Relaxed structures: F-43m BeTe(110) on Fdd2 PtF4(110)

5 cells of BeTe(110) on 3 of PtF4(110), with [001] along [001]; the film is strained by +0.1% and −2.0% in the plane and +0.9% along its normal. The learned potential PET-MAD placed the film on the substrate, for up to three pairs of terminations. DFT then relaxed up to 6 Å on each side of the interface, with the rest of the substrate held and the rest of the film rigid, and the same atoms of each slab alone.

The interface (50 Be, 144 F, 36 Pt and 50 Te atoms), relaxed in r2SCAN+rVV10:
280
Lattice="5.5336 0 0 0 19.9771 0 0 0 53.76" pbc="T T F"
F 3.239 2.821 7.046
F 4.124 5.756 6.98
F 3.239 9.48 7.046
F 4.124 12.415 6.98
F 3.239 16.139 7.046
F 4.124 19.074 6.98
F 2.69 0.705 8.594
F 2.69 7.364 8.594
F 2.69 14.023 8.594
F 5.425 0.717 8.659
F 5.425 7.376 8.659
F 5.425 14.035 8.659
Pt 2.769 2.653 8.816
Pt 4.165 5.995 8.836
Pt 2.769 9.312 8.816
Pt 4.165 12.655 8.836
Pt 2.769 15.971 8.816
Pt 4.165 19.314 8.836
F 2.699 4.604 9.018
F 5.442 4.63 9.027
F 2.699 11.263 9.018
F 5.442 11.289 9.027
F 2.699 17.922 9.018
F 5.442 17.948 9.027
F 3.844 2.447 10.358
F 1.382 2.502 10.363
F 3.844 9.106 10.358
F 1.382 9.161 10.363
F 1.382 15.82 10.363
F 3.844 15.765 10.358
F 4.096 6.281 10.848
F 4.096 12.94 10.848
F 4.096 19.599 10.848
F 1.272 6.308 10.921
F 1.272 12.967 10.921
F 1.272 19.626 10.921
F 5.444 4.179 12.005
F 5.444 10.838 12.005
F 5.444 17.497 12.005
F 2.651 4.175 12.068
F 2.651 10.834 12.068
F 2.651 17.493 12.068
Pt 1.387 2.809 12.287
Pt 5.514 6.125 12.27
Pt 1.387 9.468 12.287
Pt 5.514 12.784 12.27
Pt 1.387 16.127 12.287
Pt 5.514 19.443 12.27
F 5.441 1.418 12.496
F 5.441 8.077 12.496
F 5.441 14.736 12.496
F 2.66 1.461 12.575
F 2.66 8.12 12.575
F 2.66 14.78 12.575
F 1.246 5.939 13.659
F 4.031 5.945 13.668
F 1.246 12.598 13.659
F 4.031 12.604 13.668
F 1.246 19.257 13.659
F 4.031 19.263 13.668
F 1.265 3.153 14.223
F 4.013 3.159 14.232
F 1.265 9.812 14.223
F 4.013 9.818 14.232
F 1.265 16.471 14.223
F 4.013 16.477 14.232
F 5.396 0.986 15.345
F 5.396 7.645 15.345
F 5.396 14.304 15.345
F 2.648 0.995 15.351
F 2.648 7.654 15.351
F 2.648 14.313 15.351
Pt 2.737 2.948 15.609
Pt 4.121 6.277 15.609
Pt 2.737 9.607 15.609
Pt 4.121 12.936 15.609
Pt 2.737 16.266 15.609
Pt 4.121 19.595 15.609
F 2.648 4.901 15.867
F 5.396 4.91 15.873
F 2.648 11.56 15.867
F 5.396 11.569 15.873
F 2.648 18.219 15.867
F 5.396 18.227 15.873
F 1.265 2.743 16.995
F 4.013 2.737 16.986
F 1.265 9.402 16.995
F 4.013 9.396 16.986
F 1.265 16.061 16.995
F 4.013 16.055 16.986
F 1.246 6.616 17.559
F 4.031 6.61 17.551
F 1.246 13.275 17.559
F 4.031 13.269 17.551
F 1.246 19.934 17.559
F 4.031 19.928 17.551
F 2.629 4.443 18.673
F 5.415 4.452 18.678
F 2.629 11.102 18.673
F 5.415 11.111 18.678
F 2.629 17.761 18.673
F 5.415 17.77 18.678
Pt 1.354 3.075 18.936
Pt 5.504 6.405 18.936
Pt 1.354 9.734 18.936
Pt 5.504 13.064 18.936
Pt 1.354 16.393 18.936
Pt 5.504 19.723 18.936
F 2.629 1.707 19.2
F 5.415 1.698 19.194
F 2.629 8.366 19.2
F 5.415 8.357 19.194
F 2.629 15.025 19.2
F 5.415 15.016 19.194
F 1.246 6.193 20.313
F 4.031 6.199 20.322
F 1.246 12.852 20.313
F 4.031 12.858 20.322
F 1.246 19.512 20.313
F 4.031 19.517 20.322
F 1.265 3.408 20.878
F 4.013 3.414 20.886
F 1.265 10.067 20.878
F 4.013 10.072 20.886
F 1.265 16.726 20.878
F 4.013 16.732 20.886
F 2.662 1.243 22.008
F 5.374 7.876 22.032
F 2.676 14.604 22.028
F 5.427 1.212 22.07
F 2.658 7.939 22.059
F 5.422 14.531 22.087
Pt 2.732 3.186 22.225
Pt 2.74 16.553 22.247
Pt 4.096 6.519 22.26
Pt 2.74 9.907 22.265
Pt 4.119 13.197 22.289
Pt 4.132 19.848 22.298
F 2.628 5.138 22.501
F 5.335 5.122 22.472
F 2.633 11.838 22.485
F 5.34 11.794 22.489
F 2.644 18.492 22.53
F 5.415 18.509 22.559
F 1.212 2.918 23.526
F 3.986 3.054 23.613
F 3.998 9.707 23.643
F 1.232 16.441 23.595
F 3.983 16.375 23.639
F 1.269 9.915 23.714
F 4.08 0.135 24.178
F 1.036 6.723 24.164
F 3.932 6.757 24.245
F 4.021 13.441 24.196
F 1.202 13.096 24.398
F 0.093 1.775 25.441
Pt 1.273 3.271 25.429
F 5.235 4.598 25.414
F 0.024 18.08 25.361
F 2.571 4.827 25.543
Pt 1.41 16.628 25.519
F 2.767 17.953 25.538
F 2.721 2.101 25.648
F 5.456 15.312 25.572
Pt 5.339 6.585 25.665
F 2.639 8.363 25.675
Pt 1.396 9.804 25.666
F 2.838 11.013 25.719
F 5.329 8.566 25.767
F 2.656 15.211 25.775
F 0.014 11.281 25.912
Pt 0.06 13.353 25.915
Pt 5.359 19.605 26.632
Be 2.22 5.189 26.989
F 1.292 6.429 27.008
F 2.118 0.186 27.223
F 1.374 3.893 27.356
F 1.576 16.629 27.513
F 1.494 9.357 27.624
F 1.582 12.4 27.601
F 5.346 1.211 27.839
Te 4.028 6.47 28.05
Te 4.33 14.173 28.192
Be 2.897 16.241 28.212
Be 2.699 8.624 28.301
Be 2.806 12.35 28.349
Be 2.656 0.304 28.542
Te 4.23 18.313 28.509
Te 4.195 10.392 28.688
Te 3.774 2.535 28.809
Be 0.115 6.105 30.211
Be 0.138 14.144 30.288
Te 1.571 3.989 30.413
Te 1.46 8.116 30.441
Te 1.579 16.122 30.437
Be 0.116 10.167 30.534
Be 0.118 18.089 30.459
Te 1.328 0.173 30.57
Be 5.442 2.179 30.561
Te 1.516 12.131 30.598
Te 4.304 6.092 32.358
Be 2.869 8.082 32.444
Te 4.321 14.121 32.424
Be 2.823 0.126 32.474
Be 2.841 4.137 32.484
Te 4.235 10.106 32.529
Be 2.914 12.15 32.52
Be 2.877 16.096 32.473
Te 4.239 18.102 32.475
Te 4.195 2.142 32.591
Te 1.493 0.122 34.49
Be 0.105 2.118 34.491
Te 1.493 4.118 34.49
Be 0.105 6.114 34.491
Te 1.493 8.113 34.49
Be 0.105 10.109 34.491
Te 1.493 12.109 34.49
Be 0.105 14.105 34.491
Te 1.493 16.104 34.49
Be 0.105 18.1 34.491
Be 2.872 0.121 36.503
Te 4.26 2.12 36.502
Be 2.872 4.116 36.503
Te 4.26 6.116 36.502
Be 2.872 8.111 36.503
Te 4.26 10.111 36.502
Be 2.872 12.107 36.503
Te 4.26 14.107 36.502
Be 2.872 16.102 36.503
Te 4.26 18.102 36.502
Te 1.493 0.122 38.515
Be 0.105 2.118 38.516
Te 1.493 4.118 38.515
Be 0.105 6.114 38.516
Te 1.493 8.113 38.515
Be 0.105 10.109 38.516
Te 1.493 12.109 38.515
Be 0.105 14.105 38.516
Te 1.493 16.104 38.515
Be 0.105 18.1 38.516
Be 2.872 0.121 40.529
Te 4.26 2.12 40.528
Be 2.872 4.116 40.529
Te 4.26 6.116 40.528
Be 2.872 8.111 40.529
Te 4.26 10.111 40.528
Be 2.872 12.107 40.529
Te 4.26 14.107 40.528
Be 2.872 16.102 40.529
Te 4.26 18.102 40.528
Te 1.504 0.123 42.541
Be 0.119 2.121 42.509
Te 1.504 4.119 42.541
Be 0.119 6.116 42.509
Te 1.504 8.114 42.541
Be 0.119 10.112 42.509
Te 1.504 12.11 42.541
Be 0.119 14.107 42.509
Te 1.504 16.105 42.541
Be 0.119 18.102 42.509
Te 4.262 2.122 44.512
Te 4.262 6.118 44.512
Te 4.262 10.113 44.512
Te 4.262 14.109 44.512
Te 4.262 18.104 44.512
Be 2.862 0.125 44.604
Be 2.862 4.12 44.604
Be 2.862 8.116 44.604
Be 2.862 12.111 44.604
Be 2.862 16.107 44.604
Be 0.521 2.12 46.068
Be 0.521 6.115 46.068
Be 0.521 10.111 46.068
Be 0.521 14.106 46.068
Be 0.521 18.102 46.068
Te 1.618 0.122 46.71
Te 1.618 4.117 46.71
Te 1.618 8.113 46.71
Te 1.618 12.108 46.71
Te 1.618 16.104 46.71

The strained slab of F-43m BeTe(110) alone (50 Be and 50 Te atoms), relaxed in r2SCAN+rVV10:
100
Lattice="5.5336 0 0 0 19.9771 0 0 0 32" pbc="T T F"
Te 4.329 2.168 6.798
Te 4.327 6.163 6.798
Te 4.332 10.159 6.798
Te 4.331 14.154 6.797
Te 4.33 18.148 6.798
Be 3.233 0.168 7.446
Be 3.232 4.166 7.447
Be 3.235 8.162 7.444
Be 3.235 12.156 7.445
Be 3.235 16.152 7.445
Be 0.039 2.172 8.904
Be 0.039 6.167 8.902
Be 0.041 10.161 8.904
Be 0.041 14.157 8.904
Be 0.04 18.154 8.904
Te 1.441 0.173 8.996
Te 1.441 4.168 8.996
Te 1.442 8.162 8.997
Te 1.443 12.159 8.995
Te 1.441 16.154 8.996
Be 2.826 0.17 10.999
Te 4.216 2.166 10.968
Be 2.828 4.164 10.999
Te 4.215 6.163 10.967
Be 2.828 8.161 10.999
Te 4.216 10.158 10.969
Be 2.827 12.156 11
Te 4.215 14.154 10.969
Be 2.826 16.153 11
Te 4.216 18.149 10.969
Te 1.437 0.166 12.982
Be 0.049 2.162 12.983
Te 1.437 4.162 12.982
Be 0.049 6.157 12.983
Te 1.437 8.157 12.982
Be 0.049 10.153 12.983
Te 1.437 12.153 12.982
Be 0.049 14.148 12.983
Te 1.437 16.148 12.982
Be 0.049 18.144 12.983
Be 2.816 0.164 14.996
Te 4.203 2.164 14.995
Be 2.816 4.16 14.996
Te 4.203 6.159 14.995
Be 2.816 8.155 14.996
Te 4.203 10.155 14.995
Be 2.816 12.151 14.996
Te 4.203 14.15 14.995
Be 2.816 16.146 14.996
Te 4.203 18.146 14.995
Te 1.437 0.166 17.008
Be 0.049 2.162 17.009
Te 1.437 4.162 17.008
Be 0.049 6.157 17.009
Te 1.437 8.157 17.008
Be 0.049 10.153 17.009
Te 1.437 12.153 17.008
Be 0.049 14.148 17.009
Te 1.437 16.148 17.008
Be 0.049 18.144 17.009
Be 2.816 0.164 19.021
Te 4.203 2.164 19.02
Be 2.816 4.16 19.021
Te 4.203 6.159 19.02
Be 2.816 8.155 19.021
Te 4.203 10.155 19.02
Be 2.816 12.151 19.021
Te 4.203 14.15 19.02
Be 2.816 16.146 19.021
Te 4.203 18.146 19.02
Te 1.448 0.167 21.033
Be 0.063 2.165 21.002
Te 1.448 4.163 21.033
Be 0.063 6.16 21.002
Te 1.448 8.158 21.033
Be 0.063 10.155 21.002
Te 1.448 12.154 21.033
Be 0.063 14.151 21.002
Te 1.448 16.149 21.033
Be 0.063 18.146 21.002
Te 4.206 2.166 23.005
Te 4.206 6.162 23.005
Te 4.206 10.157 23.005
Te 4.206 14.152 23.005
Te 4.206 18.148 23.005
Be 2.805 0.169 23.097
Be 2.805 4.164 23.097
Be 2.805 8.159 23.097
Be 2.805 12.155 23.097
Be 2.805 16.15 23.097
Be 0.465 2.164 24.561
Be 0.465 6.159 24.561
Be 0.465 10.155 24.561
Be 0.465 14.15 24.561
Be 0.465 18.145 24.561
Te 1.562 0.166 25.203
Te 1.562 4.161 25.203
Te 1.562 8.157 25.203
Te 1.562 12.152 25.203
Te 1.562 16.147 25.203
